Relaxed structures from a DFT study of perovskite SrTiO3 with 2 interstitial H and 1 Sr vacancy in 8 formula units; lowest arrangement found, stress-free

They can include metastable forms, forms that only their symmetry keeps from distorting, and reference structures, such as a clean host or a free molecule. Many lattices were held, and may come from another functional. Learned potentials proposed many of the starting structures, and made any amorphous part.

A crystal, started in the perovskite structure (2 H, 24 O, 7 Sr and 8 Ti atoms), loosely relaxed in PBEsol with the lattice free:
41
Lattice="7.7595 -0.0173 0.0129 -0.0173 7.8134 0.0148 0.0129 0.0148 7.8057" pbc="T T T"
Sr 0.012 0.103 0.085
Sr 3.885 0.085 0.078
Sr 0.039 3.887 0.054
Sr 3.938 3.942 0.072
O 1.925 3.906 1.737
O 3.9 5.876 1.734
O 5.839 7.793 1.749
O 0.017 1.934 1.914
O 3.896 1.904 1.892
Ti 1.911 5.932 1.897
Ti 1.982 2.071 2.032
Ti 5.804 2.04 2.059
O 5.899 3.906 2.074
O 0.053 5.879 2.138
Ti 5.747 5.908 2.071
O 1.969 7.771 2.17
Sr 3.847 0.079 3.931
Sr 7.746 0.061 3.88
O 5.864 1.745 3.894
O 1.897 2.084 3.897
Sr 0.013 3.921 3.895
H 2.888 4.824 3.903
O 2.236 5.552 3.91
O 5.722 6.112 3.903
H 4.931 3.887 4.794
O 5.574 3.917 5.531
O 1.788 7.766 5.637
O 0.033 5.694 5.665
O 3.898 1.744 5.868
Ti 5.879 1.902 5.92
Ti 2.045 2.088 5.894
O 7.745 2.144 5.861
Ti 1.9 5.953 5.936
Ti 5.787 5.96 5.942
O 6.034 0.015 6.035
O 2.087 3.915 6.099
O 3.911 6.067 6.054
O 6.022 5.649 7.747
O 1.948 1.76 7.78
O 5.827 2.179 7.757
O 1.785 6.066 7.813

A crystal, started in the perovskite structure (Sr7Ti8H2O24), loosely relaxed in PBEsol with the lattice free:
{"group": "Cmm2", "cell": {"a": 10.986, "b": 11.007, "c": 7.821}, "sites": [["H", "4e", 0, 0.3773, 0], ["O", "4d", 0.2272, 0, 0.4958], ["O", "4d", 0.2376, 0.5, 0.998], ["O", "4e", 0, 0.2319, 0.4992], ["O", "4e", 0, 0.2885, 0.9989], ["O", "8f", 0.122, 0.1281, 0.2244], ["O", "8f", 0.1223, 0.128, 0.7714], ["O", "8f", 0.1282, 0.3733, 0.7232], ["O", "8f", 0.1285, 0.3727, 0.274], ["Sr", "2a", 0, 0, 0.0014], ["Sr", "2a", 0, 0, 0.5051], ["Sr", "2b", 0, 0.5, 0.5013], ["Sr", "4c", 0.25, 0.25, 0.0029], ["Sr", "4c", 0.25, 0.25, 0.5019], ["Ti", "4d", 0.2393, 0.5, 0.7606], ["Ti", "4d", 0.2411, 0.5, 0.255], ["Ti", "4e", 0, 0.2451, 0.2585], ["Ti", "4e", 0, 0.2455, 0.7412]]}

A crystal, started in the perovskite structure (Sr7Ti8H2O24), relaxed in PBEsol with the lattice free:
{"group": "Pm", "cell": {"a": 7.749, "b": 7.804, "c": 7.826, "beta": 90.1}, "sites": [["H", "1a", 0.358, 0, 0.8866], ["H", "1a", 0.6341, 0, 0.8848], ["O", "1a", 0.237, 0, 0.2369], ["O", "1a", 0.2924, 0, 0.7796], ["O", "1a", 0.6995, 0, 0.7782], ["O", "1a", 0.7617, 0, 0.2357], ["O", "1b", 0.2048, 0.5, 0.7313], ["O", "1b", 0.2552, 0.5, 0.2626], ["O", "1b", 0.7439, 0.5, 0.263], ["O", "1b", 0.7879, 0.5, 0.7286], ["O", "2c", 0.2421, 0.2696, 0.9958], ["O", "2c", 0.2476, 0.2295, 0.503], ["O", "2c", 0.4955, 0.296, 0.743], ["O", "2c", 0.4988, 0.2498, 0.2546], ["O", "2c", 0.7464, 0.2285, 0.5024], ["O", "2c", 0.753, 0.271, 0.9954], ["O", "2c", 0.995, 0.2098, 0.7466], ["O", "2c", 0.9985, 0.258, 0.2495], ["Sr", "1a", 0.0012, 0, 0.4773], ["Sr", "1a", 0.0023, 0, 0.9919], ["Sr", "1a", 0.5008, 0, 0.4797], ["Sr", "1b", 0.0013, 0.5, 0], ["Sr", "1b", 0.0027, 0.5, 0.4718], ["Sr", "1b", 0.5027, 0.5, 0.0001], ["Sr", "1b", 0.5044, 0.5, 0.4799], ["Ti", "2c", 0.2547, 0.2467, 0.2305], ["Ti", "2c", 0.2589, 0.2627, 0.7359], ["Ti", "2c", 0.7483, 0.2464, 0.2297], ["Ti", "2c", 0.7592, 0.2586, 0.7353]]}

A crystal, started in the perovskite structure (Sr7Ti8H2O24), relaxed in r2SCAN+rVV10 with the lattice free:
{"group": "Pm", "cell": {"a": 7.753, "b": 7.821, "c": 7.836, "beta": 90.09}, "sites": [["H", "1a", 0.3587, 0, 0.8833], ["H", "1a", 0.6334, 0, 0.8813], ["O", "1a", 0.2386, 0, 0.2377], ["O", "1a", 0.2924, 0, 0.7785], ["O", "1a", 0.7002, 0, 0.7772], ["O", "1a", 0.7603, 0, 0.2369], ["O", "1b", 0.2069, 0.5, 0.7322], ["O", "1b", 0.2544, 0.5, 0.2609], ["O", "1b", 0.7449, 0.5, 0.2612], ["O", "1b", 0.7866, 0.5, 0.73], ["O", "2c", 0.2423, 0.2686, 0.9959], ["O", "2c", 0.248, 0.2309, 0.5033], ["O", "2c", 0.4958, 0.2943, 0.7431], ["O", "2c", 0.4989, 0.2507, 0.2542], ["O", "2c", 0.7468, 0.2301, 0.5027], ["O", "2c", 0.7534, 0.2696, 0.9956], ["O", "2c", 0.9952, 0.211, 0.7465], ["O", "2c", 0.9987, 0.2565, 0.2492], ["Sr", "1a", 0.0012, 0, 0.4785], ["Sr", "1a", 0.0017, 0, 0.9927], ["Sr", "1a", 0.5006, 0, 0.4804], ["Sr", "1b", 0.001, 0.5, 0.0008], ["Sr", "1b", 0.0022, 0.5, 0.4729], ["Sr", "1b", 0.5024, 0.5, 0.0005], ["Sr", "1b", 0.5039, 0.5, 0.4805], ["Ti", "2c", 0.2545, 0.2464, 0.2304], ["Ti", "2c", 0.2585, 0.2627, 0.7364], ["Ti", "2c", 0.7477, 0.2461, 0.2298], ["Ti", "2c", 0.7583, 0.259, 0.7359]]}

A crystal, started in the perovskite structure (Sr7Ti8H2O24), relaxed in LDA with the lattice free:
{"group": "Pm", "cell": {"a": 7.669, "b": 7.733, "c": 7.739, "beta": 90.05}, "sites": [["H", "1a", 0.3599, 0, 0.8887], ["H", "1a", 0.6352, 0, 0.8887], ["O", "1a", 0.236, 0, 0.2356], ["O", "1a", 0.2949, 0, 0.7795], ["O", "1a", 0.6994, 0, 0.7792], ["O", "1a", 0.7633, 0, 0.2342], ["O", "1b", 0.2051, 0.5, 0.73], ["O", "1b", 0.2563, 0.5, 0.2623], ["O", "1b", 0.7434, 0.5, 0.263], ["O", "1b", 0.7895, 0.5, 0.7276], ["O", "2c", 0.2424, 0.27, 0.9944], ["O", "2c", 0.2482, 0.2289, 0.5011], ["O", "2c", 0.497, 0.2961, 0.7422], ["O", "2c", 0.4992, 0.2492, 0.2548], ["O", "2c", 0.7472, 0.2275, 0.5008], ["O", "2c", 0.7537, 0.2714, 0.9942], ["O", "2c", 0.9967, 0.2087, 0.7455], ["O", "2c", 0.999, 0.2593, 0.2493], ["Sr", "1a", 0.0006, 0, 0.4781], ["Sr", "1a", 0.0016, 0, 0.9918], ["Sr", "1a", 0.5001, 0, 0.4817], ["Sr", "1b", 0.0006, 0.5, 0], ["Sr", "1b", 0.0017, 0.5, 0.4724], ["Sr", "1b", 0.5015, 0.5, 0.0004], ["Sr", "1b", 0.5029, 0.5, 0.4809], ["Ti", "2c", 0.2536, 0.2466, 0.2319], ["Ti", "2c", 0.256, 0.2617, 0.7368], ["Ti", "2c", 0.7474, 0.2464, 0.2313], ["Ti", "2c", 0.7564, 0.2588, 0.7363]]}
